Relaxed structures from a DFT study of interstitial H in amorphous In-Ga-Sn oxide (In:Ga:Sn = 4:1:1)

They can include metastable forms and reference structures, such as a clean host or a free molecule. Learned potentials proposed many of the starting structures, and made any amorphous part.

A periodic cell (Ga10HIn40O95Sn10, charge +1), relaxed in r2SCAN:
156
Lattice="12.4992 0 0 0 12.4992 0 0 0 12.4992" pbc="T T T"
O 7.437 4.895 0.019
O 0.108 0.753 0.136
In 0.709 5.097 0.316
Sn 3.745 0.206 0.43
O 12.256 7.201 0.375
O 7.767 10.915 0.506
In 3.91 6.745 0.662
In 10.237 7.869 0.82
O 2.714 11.047 0.862
O 10.333 11.312 1.008
O 4.816 4.839 1.12
In 7.196 1.41 1.193
O 2.372 8.312 1.243
In 12.316 10.943 1.211
O 1.461 3.421 1.433
O 5.474 0.062 1.484
In 3.766 3.149 1.724
O 6.989 7.087 1.669
O 11.11 2.189 1.774
In 10.426 4.246 1.819
O 9.572 6.132 1.806
Sn 0.566 1.558 1.932
O 8.584 3.139 1.922
O 2.723 1.201 2.038
In 6.999 4.606 2.031
O 5.298 9.788 2.116
Sn 8.793 10.893 2.249
In 0.793 7.465 2.319
O 9.122 8.835 2.308
O 11.93 9.139 2.382
O 5.893 2.822 2.519
In 3.177 9.812 2.52
O 8.309 0.366 2.585
O 12.226 5.166 2.568
O 2.112 5.827 2.747
O 0.398 12.16 2.733
O 4.433 7.212 2.804
Ga 5.967 8.198 2.777
Ga 8.521 7.085 3.097
Ga 1.307 4.132 3.295
In 9.507 1.864 3.388
In 5.585 11.698 3.442
O 3.188 3.554 3.739
O 7.353 10.649 3.714
O 3.448 11.611 3.686
O 0.838 2.257 3.838
O 7.761 5.419 3.87
O 10.133 10.856 3.916
In 3.71 5.684 4.053
In 2.837 1.24 4.222
O 10.499 3.795 4.244
O 7.049 7.903 4.231
Sn 10.974 8.949 4.229
O 9.993 7.187 4.261
O 2.37 9.15 4.273
O 0.097 7.497 4.355
O 5.216 0.948 4.577
In 11.529 5.721 4.553
In 12.048 11.884 4.617
O 10.863 1.014 4.698
In 6.014 2.883 4.684
O 8.089 2.587 4.881
O 5.39 4.908 5.006
O 0.686 4.433 5.203
Ga 6.494 6.408 5.227
In 8.492 10.821 5.436
In 8.959 4.586 5.51
O 12.271 10.007 5.537
O 1.395 12.455 5.549
In 11.876 2.628 5.576
In 2.782 10.797 5.573
O 5.011 10.968 5.741
In 1.571 7.918 5.756
O 2.713 6.11 5.96
O 9.78 9.206 5.956
O 3.344 1.593 6.275
O 5.194 7.362 6.298
O 10.726 5.455 6.439
O 7.66 12.436 6.408
O 7.857 6.234 6.49
Sn 5.065 0.374 6.601
Ga 1.671 4.494 6.787
In 8.377 1.825 6.893
O 5.983 2.176 6.898
O 2.894 9.149 6.944
In 5.233 9.322 7.018
O 10.543 1.987 7.144
In 8.48 8.047 7.148
O 7.342 9.775 7.066
Ga 1.879 0.792 7.239
O 0.95 2.584 7.239
O 8.242 3.807 7.274
Ga 4.184 6.094 7.316
O 0.321 7.858 7.455
In 11.332 9.707 7.528
O 3.249 11.901 7.563
O 10.161 11.502 7.679
O 3.205 4.41 7.809
O 5.643 5.127 7.959
In 11.335 6.353 8.198
O 0.592 4.982 8.322
O 0.474 0.133 8.37
In 4.929 3.164 8.424
In 7.874 11.507 8.365
O 5.843 12.203 8.402
Sn 7.567 5.243 8.463
O 10.053 8.244 8.505
Sn 10.922 0.667 8.616
In 1.984 8.761 8.76
O 3.561 6.989 8.902
O 8.642 1.023 8.989
Ga 0.378 3.205 8.976
O 7.239 7.316 8.989
O 9.431 5.567 9.089
O 4.927 9.667 9.053
O 3.841 1.327 9.318
O 12.473 9.702 9.33
Sn 4.188 11.674 9.444
O 6.903 3.635 9.7
O 11.582 2.246 9.775
In 2.602 5.322 9.916
O 2.519 10.595 9.965
In 5.351 7.887 10.101
O 8.346 10.498 10.055
In 8.751 8.428 10.246
In 0.621 11.593 10.24
O 4.141 3.85 10.288
O 11.675 6.552 10.278
O 1.578 3.414 10.363
O 11.091 12.233 10.457
Sn 8.031 2.146 10.579
O 1.671 7.959 10.65
Ga 3.022 2.263 10.705
In 10.077 5.242 11.031
Sn 12.222 8.355 10.993
O 9.5 3.284 11.11
O 2.131 0.544 11.305
O 4.781 11.645 11.422
O 5.457 6.293 11.452
O 6.979 8.514 11.508
In 5.686 4.135 11.63
O 10.419 9.137 11.567
In 9.456 11.34 11.6
O 9.015 6.904 11.728
H 1.298 0.768 11.901
O 8.962 0.89 11.946
In 10.94 1.919 11.919
O 6.527 2.146 11.884
In 2.546 9.515 11.892
O 0.473 10.141 11.939
O 2.473 5.679 11.998
O 4.416 8.665 11.997
Ga 7.186 6.757 12.32
O 3.913 2.145 12.357
O 11.417 4.251 12.375
In 5.956 10.137 12.482

A periodic cell (Ga10HIn40O95Sn10, charge +1), relaxed in HSE06:
156
Lattice="12.4992 0 0 0 12.4992 0 0 0 12.4992" pbc="T T T"
O 0.112 0.823 0.123
O 7.417 4.895 0.052
Sn 3.75 0.197 0.438
In 0.702 5.131 0.376
O 12.251 7.229 0.403
O 7.748 10.936 0.493
In 3.9 6.733 0.642
In 10.215 7.853 0.8
O 2.746 11.039 0.869
O 10.318 11.286 0.985
O 4.783 4.819 1.091
In 7.158 1.443 1.24
In 12.286 10.93 1.215
O 2.377 8.319 1.254
O 1.457 3.433 1.446
O 5.457 0.087 1.514
In 3.745 3.147 1.719
O 6.979 7.075 1.666
O 11.109 2.219 1.782
In 10.413 4.256 1.797
O 9.559 6.133 1.794
Sn 0.551 1.579 1.926
O 2.711 1.203 2.037
O 8.582 3.156 1.951
In 7.003 4.619 2.056
O 5.29 9.774 2.12
O 9.084 8.841 2.241
Sn 8.781 10.895 2.227
In 0.8 7.507 2.343
O 11.956 9.171 2.429
O 8.342 0.383 2.542
O 5.89 2.849 2.538
In 3.18 9.812 2.526
O 12.202 5.146 2.581
O 0.365 12.178 2.702
O 2.073 5.842 2.772
O 4.428 7.17 2.781
Ga 5.945 8.172 2.763
Ga 8.519 7.106 3.084
Ga 1.293 4.133 3.308
In 9.508 1.876 3.391
In 5.571 11.699 3.451
O 3.174 3.564 3.723
O 7.351 10.688 3.701
O 3.448 11.604 3.694
O 0.839 2.249 3.835
O 7.777 5.438 3.877
O 10.114 10.834 3.9
In 3.7 5.666 4.044
In 2.814 1.218 4.202
O 10.015 7.225 4.206
O 7.027 7.901 4.216
O 10.496 3.796 4.29
Sn 10.992 8.963 4.253
O 2.379 9.145 4.281
O 0.103 7.5 4.375
In 11.521 5.731 4.547
O 5.233 0.936 4.596
In 12.036 11.883 4.589
O 10.873 1.016 4.678
In 6.017 2.87 4.702
O 8.085 2.583 4.89
O 5.398 4.909 4.978
O 0.673 4.43 5.211
Ga 6.488 6.415 5.232
In 8.479 10.798 5.422
In 8.954 4.597 5.516
O 12.242 10.03 5.545
O 1.383 12.416 5.534
In 11.872 2.62 5.568
In 2.783 10.783 5.578
In 1.589 7.902 5.764
O 4.99 10.965 5.758
O 2.723 6.099 5.958
O 9.773 9.206 5.961
O 3.314 1.56 6.234
O 5.193 7.364 6.32
O 10.687 5.547 6.418
O 7.736 12.423 6.42
O 7.845 6.245 6.496
Sn 5.019 0.372 6.609
Ga 1.669 4.485 6.79
In 8.401 1.823 6.893
O 5.95 2.155 6.908
O 2.88 9.149 6.955
In 5.24 9.325 7.029
O 10.555 1.961 7.141
O 7.343 9.762 7.063
Ga 1.852 0.77 7.209
O 0.945 2.566 7.218
In 8.485 8.044 7.157
O 8.224 3.804 7.259
Ga 4.186 6.087 7.33
O 0.333 7.862 7.455
In 11.324 9.709 7.54
O 3.244 11.915 7.574
O 10.182 11.496 7.715
O 3.208 4.401 7.813
O 5.652 5.12 7.964
In 11.344 6.363 8.19
O 0.56 4.955 8.297
O 0.479 0.142 8.378
In 4.96 3.169 8.443
In 7.89 11.511 8.358
O 5.838 12.149 8.367
Sn 7.579 5.242 8.461
O 10.046 8.248 8.506
Sn 10.933 0.657 8.624
In 1.976 8.757 8.767
O 3.555 6.96 8.922
O 8.633 1.039 8.994
Ga 0.383 3.184 8.955
O 7.251 7.299 9.004
O 9.447 5.547 9.069
O 4.919 9.643 9.056
O 3.908 1.302 9.345
O 12.481 9.697 9.33
Sn 4.202 11.663 9.449
O 6.928 3.643 9.711
O 11.576 2.248 9.765
In 2.638 5.279 9.929
O 8.363 10.5 10.045
O 2.53 10.598 9.968
In 5.356 7.879 10.109
In 8.751 8.434 10.248
In 0.631 11.582 10.231
O 1.623 3.378 10.302
O 4.171 3.827 10.303
O 11.676 6.583 10.265
O 11.115 12.213 10.443
Sn 8.062 2.163 10.59
Ga 3.048 2.229 10.7
O 1.669 7.995 10.663
In 10.105 5.26 11.005
Sn 12.228 8.368 11.002
O 9.511 3.315 11.129
O 2.132 0.534 11.313
O 4.782 11.628 11.431
O 5.462 6.289 11.452
O 6.977 8.51 11.506
In 5.702 4.129 11.646
O 10.425 9.116 11.562
In 9.454 11.361 11.584
O 9.005 6.89 11.707
H 1.305 0.78 11.894
O 9.023 0.905 11.9
In 10.955 1.946 11.904
O 6.574 2.155 11.905
In 2.552 9.523 11.899
O 2.44 5.687 11.99
O 4.412 8.654 12
O 0.479 10.155 11.952
Ga 7.184 6.749 12.319
O 3.917 2.121 12.365
O 11.428 4.293 12.374
In 5.957 10.12 12.483

A periodic cell (Ga10In40O95Sn10), relaxed in r2SCAN:
155
Lattice="12.4992 0 0 0 12.4992 0 0 0 12.4992" pbc="T T T"
O 7.42 4.886 0.035
O 0.101 0.588 0.088
Sn 3.735 0.227 0.334
In 0.72 5.126 0.332
O 12.254 7.225 0.388
O 7.75 10.884 0.528
In 3.911 6.745 0.681
In 10.229 7.843 0.815
O 2.762 11.04 0.833
O 10.298 11.307 1.025
In 7.192 1.376 1.164
O 4.819 4.851 1.151
In 12.283 10.96 1.214
O 2.375 8.318 1.262
O 1.465 3.408 1.397
O 5.449 0.079 1.466
O 11.141 2.157 1.698
In 3.778 3.138 1.723
O 6.987 7.104 1.672
Sn 0.61 1.512 1.828
In 10.432 4.218 1.766
O 9.568 6.111 1.811
O 8.597 3.121 1.912
O 2.732 1.188 1.997
In 7.002 4.587 2.041
O 5.282 9.792 2.136
In 0.792 7.491 2.326
O 9.129 8.819 2.319
Sn 8.771 10.875 2.267
O 11.931 9.158 2.414
O 5.9 2.812 2.528
In 3.155 9.851 2.52
O 8.291 0.356 2.591
O 12.214 5.13 2.559
O 2.093 5.815 2.716
O 0.425 12.146 2.736
O 4.429 7.206 2.821
Ga 5.955 8.201 2.791
Ga 8.514 7.072 3.098
Ga 1.291 4.098 3.26
In 9.504 1.856 3.373
In 5.567 11.723 3.423
O 3.171 3.545 3.726
O 7.327 10.649 3.73
O 3.423 11.634 3.702
O 0.825 2.227 3.776
O 7.756 5.409 3.871
O 10.112 10.848 3.927
In 3.683 5.674 4.045
In 2.804 1.235 4.201
O 10.5 3.772 4.239
O 7.046 7.894 4.237
Sn 10.958 8.939 4.243
O 9.987 7.171 4.266
O 2.355 9.164 4.273
O 0.09 7.481 4.358
In 11.528 5.699 4.534
O 5.212 0.943 4.586
In 12.037 11.869 4.599
O 10.851 1 4.679
In 6.016 2.872 4.693
O 8.096 2.578 4.878
O 5.376 4.909 4.994
O 0.688 4.406 5.183
Ga 6.475 6.409 5.24
In 8.475 10.816 5.45
In 8.962 4.583 5.501
O 12.254 9.997 5.542
In 11.88 2.604 5.553
In 2.759 10.81 5.585
O 1.347 12.448 5.586
In 1.548 7.939 5.768
O 4.97 10.98 5.766
O 2.69 6.13 5.943
O 9.766 9.204 5.967
O 3.309 1.577 6.247
O 5.184 7.381 6.307
O 10.733 5.449 6.429
O 7.67 12.432 6.428
O 7.858 6.236 6.485
Sn 5.023 0.387 6.624
Ga 1.661 4.495 6.774
In 8.394 1.82 6.892
O 5.981 2.178 6.878
O 2.861 9.167 6.952
O 10.559 1.958 7.137
In 5.203 9.345 7.057
O 7.322 9.78 7.078
O 0.937 2.588 7.229
In 8.459 8.054 7.155
Ga 1.855 0.797 7.262
O 8.233 3.804 7.26
Ga 4.168 6.11 7.315
O 0.294 7.885 7.467
In 11.331 9.717 7.566
O 3.21 11.923 7.609
O 10.172 11.508 7.695
O 3.206 4.424 7.774
O 5.651 5.146 7.932
In 11.333 6.359 8.193
O 0.585 4.986 8.313
In 4.945 3.201 8.412
In 7.834 11.521 8.385
O 5.798 12.171 8.405
O 0.51 0.191 8.492
Sn 7.574 5.244 8.458
O 10.036 8.241 8.51
Sn 10.95 0.653 8.631
In 1.95 8.851 8.782
O 3.552 6.992 8.901
O 8.627 1.033 8.994
Ga 0.372 3.204 8.97
O 7.246 7.303 8.992
O 9.45 5.528 9.078
O 4.89 9.659 9.08
O 3.934 1.439 9.223
O 12.459 9.771 9.367
Sn 4.118 11.758 9.511
O 6.92 3.661 9.704
O 11.549 2.279 9.771
In 2.59 5.339 9.915
O 8.344 10.489 10.048
O 2.499 10.587 10.003
In 5.331 7.883 10.104
O 1.594 3.406 10.331
O 4.141 3.902 10.275
O 11.656 6.588 10.274
In 8.741 8.417 10.252
In 0.701 11.822 10.503
O 11.063 12.276 10.5
Sn 8.032 2.159 10.583
O 1.65 7.955 10.64
Ga 3.049 2.26 10.675
In 10.095 5.223 11.018
Sn 12.204 8.405 10.969
O 2.455 0.467 11.145
O 9.505 3.259 11.189
O 4.891 11.648 11.41
O 5.46 6.29 11.457
O 6.975 8.504 11.508
In 5.658 4.129 11.648
O 10.39 9.142 11.583
In 9.428 11.319 11.612
O 9.009 6.878 11.722
In 10.939 1.815 11.908
O 6.524 2.158 11.874
In 2.534 9.488 11.898
O 8.902 0.859 11.959
O 2.479 5.695 12.001
O 4.41 8.644 12.018
O 0.468 10.136 11.969
O 3.952 2.212 12.345
Ga 7.178 6.746 12.323
O 11.442 4.287 12.357
In 5.941 10.119 12.487

A periodic cell (Ga10HIn40O95Sn10, charge -1), relaxed in r2SCAN:
156
Lattice="12.4992 0 0 0 12.4992 0 0 0 12.4992" pbc="T T T"
O 7.4 4.854 0.083
Sn 3.803 0.26 0.249
In 0.788 5.224 0.421
O 12.223 7.337 0.418
O 7.812 10.754 0.568
In 3.81 6.727 0.786
In 10.165 7.793 0.78
O 2.807 11.107 0.787
O 10.343 11.374 1.031
In 7.274 1.395 1.109
O 4.808 4.849 1.178
In 12.328 11.007 1.202
O 2.383 8.496 1.325
O 5.52 0.099 1.359
O 1.454 3.408 1.357
O 11.196 2.123 1.587
In 10.461 4.178 1.732
O 7.046 7.206 1.673
Sn 0.669 1.52 1.755
In 3.789 3.115 1.788
O 9.59 6.086 1.849
O 2.753 1.183 1.906
O 8.645 3.093 1.932
In 7.01 4.552 2.068
O 5.288 9.834 2.123
O 2.074 6.009 2.3
In 0.777 7.665 2.313
Sn 8.846 10.88 2.289
O 5.958 2.757 2.423
O 9.296 8.817 2.408
O 12.018 9.337 2.522
O 8.3 0.34 2.587
O 12.205 5.087 2.61
In 3.149 10.015 2.563
O 0.51 12.18 2.718
O 4.444 7.291 2.84
Ga 5.988 8.265 2.809
Ga 8.521 7.049 3.119
Ga 1.208 4.09 3.212
In 5.687 11.762 3.284
In 9.475 1.853 3.441
O 2.994 3.91 3.624
O 0.857 2.222 3.738
O 7.368 10.555 3.696
O 3.592 11.695 3.767
O 7.763 5.391 3.862
H 4.225 2.126 3.951
In 3.579 5.834 4
O 10.11 10.9 3.976
In 2.712 1.125 4.213
Sn 10.891 8.951 4.22
O 10.504 3.738 4.27
O 9.953 7.156 4.333
O 0.062 7.485 4.32
O 7.05 7.865 4.255
O 2.34 9.329 4.324
In 11.502 5.7 4.543
O 10.911 0.979 4.624
In 5.948 2.771 4.624
In 12.108 11.835 4.582
O 5.998 0.668 4.71
O 8.083 2.623 4.916
O 5.316 4.893 4.865
O 0.628 4.401 5.18
Ga 6.446 6.333 5.189
In 8.965 4.572 5.524
In 8.403 10.817 5.465
In 11.936 2.546 5.55
O 12.222 9.959 5.568
O 1.365 12.469 5.59
In 1.455 8.082 5.748
In 2.825 10.903 5.741
O 2.59 6.233 5.886
O 4.976 10.905 5.913
O 9.717 9.229 5.956
O 3.546 1.222 6.204
O 5.149 7.342 6.24
O 10.707 5.491 6.445
O 7.814 6.205 6.468
Sn 5.364 0.305 6.585
O 7.684 12.404 6.587
Ga 1.595 4.583 6.739
In 8.39 1.852 6.928
O 6.045 2.219 6.901
O 2.861 9.117 6.991
O 10.576 1.913 7.104
In 8.435 8.029 7.105
In 5.201 9.237 7.085
O 7.308 9.773 7.121
O 1.018 2.606 7.21
O 8.35 3.822 7.343
Ga 4.124 6.139 7.273
Ga 2.154 0.923 7.546
O 0.25 7.9 7.482
In 11.297 9.721 7.571
O 3.162 4.514 7.688
O 10.174 11.51 7.771
O 3.051 11.745 7.813
O 5.628 5.146 7.869
In 11.296 6.378 8.208
In 4.84 3.235 8.282
O 0.552 5.007 8.307
Sn 7.54 5.245 8.466
O 9.986 8.255 8.489
In 7.844 11.516 8.489
O 5.763 12.275 8.542
O 0.546 0.292 8.585
Sn 10.985 0.669 8.64
O 3.425 1.73 8.828
In 1.897 8.801 8.792
Ga 0.384 3.202 8.943
O 3.553 6.995 8.897
O 8.638 1.06 9.02
O 7.2 7.303 8.955
O 9.409 5.587 9.119
O 4.946 9.617 9.106
O 12.429 9.798 9.377
Sn 4.112 11.53 9.528
O 11.501 2.347 9.742
O 6.938 3.712 9.735
In 2.57 5.348 9.904
In 5.302 7.821 10.137
O 2.486 10.445 10.085
O 8.308 10.455 10.112
O 4.147 3.887 10.205
In 8.711 8.368 10.233
O 11.61 6.641 10.276
O 1.539 3.454 10.355
In 0.737 11.802 10.487
O 11.047 12.316 10.537
Sn 8.046 2.207 10.582
Ga 3.004 2.302 10.585
O 1.599 7.918 10.657
O 2.669 0.404 10.942
In 10.121 5.21 11.015
Sn 12.177 8.438 10.988
O 9.532 3.247 11.298
O 5.496 6.225 11.433
O 4.958 11.571 11.388
O 6.958 8.461 11.492
O 10.341 9.144 11.586
In 9.43 11.292 11.637
In 5.609 4.099 11.668
O 8.98 6.844 11.726
O 6.506 2.143 11.829
In 10.957 1.731 11.88
In 2.534 9.449 11.946
O 8.859 0.837 11.963
O 2.509 5.721 11.952
O 4.404 8.563 12.05
O 0.461 10.149 11.966
O 3.909 2.263 12.284
Ga 7.147 6.707 12.339
O 11.489 4.434 12.386
O 0.23 0.564 12.497
In 5.966 10.062 12.495

A periodic cell (Ga10HIn40O95Sn10, charge -1), relaxed in HSE06:
156
Lattice="12.4992 0 0 0 12.4992 0 0 0 12.4992" pbc="T T T"
In 5.961 10.03 0.011
O 7.408 4.841 0.12
Sn 3.834 0.25 0.243
In 0.813 5.238 0.447
O 12.194 7.394 0.429
O 7.788 10.781 0.576
In 3.736 6.715 0.82
In 10.137 7.778 0.762
O 2.864 11.103 0.781
O 10.321 11.363 1.021
In 7.291 1.4 1.116
O 4.775 4.853 1.105
In 12.293 10.997 1.193
O 1.457 3.397 1.346
O 5.533 0.129 1.371
O 2.354 8.554 1.358
O 11.248 2.144 1.515
Sn 0.694 1.508 1.723
In 10.472 4.173 1.694
O 7.024 7.179 1.66
In 3.782 3.13 1.757
O 9.579 6.074 1.84
O 2.772 1.186 1.901
O 8.678 3.088 1.962
In 7.051 4.549 2.088
O 5.284 9.814 2.124
O 2.027 6.054 2.192
In 0.748 7.705 2.306
Sn 8.834 10.877 2.286
O 5.956 2.797 2.436
O 9.261 8.819 2.359
O 8.325 0.353 2.578
O 12.193 5.036 2.647
O 12.011 9.373 2.568
In 3.146 10.037 2.582
O 0.498 12.178 2.678
O 4.41 7.267 2.848
Ga 5.96 8.227 2.786
Ga 8.521 7.06 3.106
Ga 1.179 4.031 3.22
In 5.693 11.772 3.273
In 9.452 1.864 3.491
O 2.975 3.97 3.559
O 0.874 2.19 3.723
O 7.366 10.588 3.7
O 3.62 11.694 3.767
O 7.779 5.398 3.873
H 4.173 2.202 4.016
In 3.575 5.835 4.029
O 10.088 10.886 3.972
In 2.72 1.093 4.205
O 7.029 7.855 4.228
Sn 10.891 8.964 4.243
O 10.501 3.72 4.34
O 9.983 7.18 4.28
O 0.084 7.48 4.319
O 2.347 9.36 4.356
In 11.509 5.7 4.547
In 12.112 11.824 4.543
O 10.932 0.976 4.599
In 5.939 2.768 4.626
O 5.98 0.668 4.71
O 8.064 2.626 4.939
O 5.32 4.906 4.863
O 0.624 4.373 5.193
Ga 6.448 6.342 5.197
In 8.965 4.587 5.54
In 8.386 10.808 5.469
O 1.36 12.433 5.546
In 11.932 2.525 5.562
O 12.184 9.969 5.573
In 1.458 8.092 5.752
In 2.827 10.913 5.775
O 2.586 6.238 5.885
O 4.957 10.905 5.948
O 9.691 9.226 5.957
O 3.535 1.139 6.204
O 5.15 7.348 6.261
O 10.682 5.568 6.427
O 7.81 6.222 6.472
Sn 5.368 0.3 6.585
O 7.693 12.408 6.593
Ga 1.583 4.576 6.749
O 6.024 2.212 6.901
In 8.386 1.861 6.951
O 2.845 9.114 7.016
O 10.57 1.881 7.108
In 8.424 8.038 7.127
In 5.195 9.239 7.099
O 7.297 9.778 7.124
O 1.019 2.58 7.211
O 8.33 3.833 7.336
Ga 4.129 6.144 7.289
O 0.246 7.915 7.477
Ga 2.169 0.917 7.575
In 11.283 9.723 7.581
O 3.159 4.522 7.686
O 10.179 11.509 7.796
O 5.635 5.143 7.879
O 3.019 11.726 7.86
In 11.296 6.394 8.203
In 4.842 3.243 8.27
O 0.512 4.979 8.283
Sn 7.546 5.254 8.477
O 9.976 8.266 8.491
In 7.833 11.531 8.494
O 5.744 12.251 8.536
O 0.548 0.286 8.606
Sn 10.998 0.653 8.647
O 3.434 1.75 8.803
In 1.872 8.807 8.806
Ga 0.389 3.189 8.938
O 3.553 6.973 8.915
O 7.226 7.309 8.949
O 8.614 1.074 9.032
O 9.425 5.565 9.104
O 4.94 9.597 9.115
O 12.423 9.801 9.378
Sn 4.11 11.504 9.545
O 11.516 2.325 9.739
O 6.988 3.725 9.749
In 2.627 5.31 9.909
In 5.304 7.817 10.144
O 2.492 10.428 10.11
O 8.314 10.466 10.101
O 4.185 3.854 10.207
In 8.705 8.384 10.236
O 1.575 3.438 10.32
O 11.595 6.682 10.259
In 0.75 11.794 10.493
O 11.043 12.311 10.541
Sn 8.084 2.233 10.598
Ga 3.032 2.28 10.571
O 1.579 7.952 10.672
O 2.725 0.38 10.911
In 10.14 5.227 10.995
Sn 12.166 8.459 10.997
O 9.583 3.254 11.307
O 5.612 6.183 11.311
O 4.973 11.532 11.397
O 6.951 8.471 11.496
O 10.327 9.145 11.581
In 9.405 11.299 11.637
In 5.642 4.1 11.665
O 8.969 6.84 11.704
O 6.549 2.161 11.843
In 10.971 1.691 11.866
O 2.493 5.735 11.917
O 8.877 0.848 11.958
In 2.539 9.44 11.962
O 0.462 10.163 11.973
O 4.385 8.485 12.076
O 3.918 2.234 12.277
Ga 7.151 6.687 12.324
O 11.5 4.541 12.394
O 0.261 0.551 12.471

A periodic cell (Ga10HIn40O95Sn10, charge +1), relaxed in r2SCAN:
156
Lattice="12.4992 0 0 0 12.4992 0 0 0 12.4992" pbc="T T T"
In 5.993 10.081 0.002
Sn 3.913 0.323 0.243
O 12.188 7.219 0.301
O 7.773 10.902 0.541
In 3.9 6.729 0.726
In 10.189 7.816 0.824
O 2.873 11.091 0.916
O 10.28 11.387 1.045
In 7.319 1.387 1.11
O 4.827 4.884 1.193
O 1.493 3.381 1.338
O 2.292 8.327 1.315
In 12.143 10.718 1.274
O 5.537 0.141 1.425
H 2.225 11.523 1.514
O 11.187 2.108 1.635
Sn 0.651 1.474 1.727
O 6.942 6.979 1.674
In 3.848 3.132 1.751
In 10.516 4.198 1.796
O 9.562 6.061 1.819
O 2.795 1.147 1.919
O 8.662 3.104 1.899
In 7.073 4.585 2.021
O 5.401 9.79 2.11
In 0.691 7.265 2.221
O 9.002 8.783 2.266
Sn 8.766 10.857 2.299
O 11.801 8.971 2.389
O 5.952 2.828 2.502
O 8.302 0.348 2.616
O 12.256 5.153 2.593
O 2.182 5.777 2.645
O 0.533 12.034 2.563
In 3.336 9.569 2.666
Ga 6.051 8.186 2.773
O 4.381 7.399 2.883
Ga 8.554 7.029 3.13
Ga 1.33 4.075 3.193
In 9.54 1.834 3.386
In 5.618 11.764 3.375
O 3.513 11.542 3.644
O 0.858 2.185 3.676
O 3.187 3.517 3.718
O 7.352 10.675 3.8
O 7.796 5.369 3.897
O 10.159 10.797 3.909
In 3.687 5.701 4.037
In 2.813 1.184 4.186
O 10.546 3.728 4.236
O 7.097 7.861 4.233
O 10.017 7.139 4.288
O 0.126 7.45 4.335
Sn 10.98 8.895 4.303
O 2.29 9.265 4.36
In 12.157 11.83 4.518
O 5.265 0.945 4.569
O 10.938 0.94 4.613
In 11.576 5.664 4.571
In 6.048 2.88 4.663
O 8.127 2.554 4.89
O 5.381 4.929 4.943
O 0.732 4.355 5.15
Ga 6.509 6.388 5.24
In 11.957 2.528 5.53
In 9.004 4.556 5.515
In 8.518 10.873 5.515
O 1.395 12.478 5.513
O 12.254 9.979 5.554
In 2.775 10.889 5.644
In 1.521 7.992 5.777
O 4.96 11.018 5.844
O 2.682 6.192 5.902
O 9.742 9.201 5.986
O 3.37 1.519 6.206
O 5.202 7.417 6.256
O 10.765 5.407 6.447
O 7.879 6.241 6.495
O 7.558 12.453 6.486
Sn 5.108 0.414 6.629
Ga 1.627 4.545 6.765
In 8.397 1.824 6.914
O 5.975 2.246 6.87
O 2.864 9.196 7
O 10.573 1.92 7.087
In 5.186 9.341 7.054
O 7.3 9.828 7.117
In 8.408 8.082 7.183
O 0.953 2.658 7.264
O 8.264 3.807 7.279
Ga 4.157 6.2 7.272
O 0.251 7.911 7.467
Ga 2.089 1.007 7.558
In 11.293 9.736 7.582
O 10.155 11.531 7.662
O 3.228 11.918 7.722
O 3.157 4.582 7.78
O 5.629 5.187 7.859
In 11.279 6.379 8.195
In 4.832 3.283 8.31
O 0.585 5.06 8.323
Sn 7.538 5.247 8.443
O 10.002 8.261 8.528
In 7.726 11.561 8.458
O 0.568 0.226 8.553
Sn 11.003 0.654 8.601
O 5.722 12.409 8.584
In 1.858 8.87 8.777
O 3.306 1.85 8.852
O 3.606 7.096 8.881
O 8.604 1.034 8.987
Ga 0.354 3.299 8.989
O 7.202 7.326 8.992
O 9.392 5.575 9.084
O 4.987 9.707 9.1
O 12.411 9.78 9.399
Sn 4.107 11.569 9.554
O 11.553 2.311 9.73
O 6.856 3.677 9.679
In 2.619 5.466 9.859
In 5.327 7.882 10.119
O 2.468 10.496 10.098
O 8.3 10.5 10.076
O 4.104 3.939 10.233
O 11.607 6.558 10.263
In 8.717 8.428 10.265
Sn 7.985 2.176 10.541
O 1.463 3.582 10.506
O 11.037 12.304 10.49
Ga 2.963 2.372 10.62
O 1.591 7.898 10.604
In 0.706 11.863 10.553
O 2.719 0.441 10.985
In 10.035 5.221 11.018
Sn 12.149 8.374 10.973
O 9.486 3.251 11.111
O 4.943 11.572 11.432
O 5.442 6.276 11.454
O 6.955 8.476 11.525
In 5.618 4.113 11.633
O 10.363 9.171 11.605
In 9.417 11.344 11.615
O 8.981 6.882 11.731
O 6.483 2.126 11.843
In 10.934 1.832 11.852
In 2.466 9.374 11.944
O 8.879 0.888 11.954
O 2.523 5.76 11.954
O 0.479 10.146 12.004
O 4.375 8.635 12.07
O 3.922 2.324 12.288
O 11.405 4.257 12.339
Ga 7.154 6.698 12.312
O 0.248 0.734 12.378
In 0.821 4.818 12.438
O 7.413 4.835 12.486
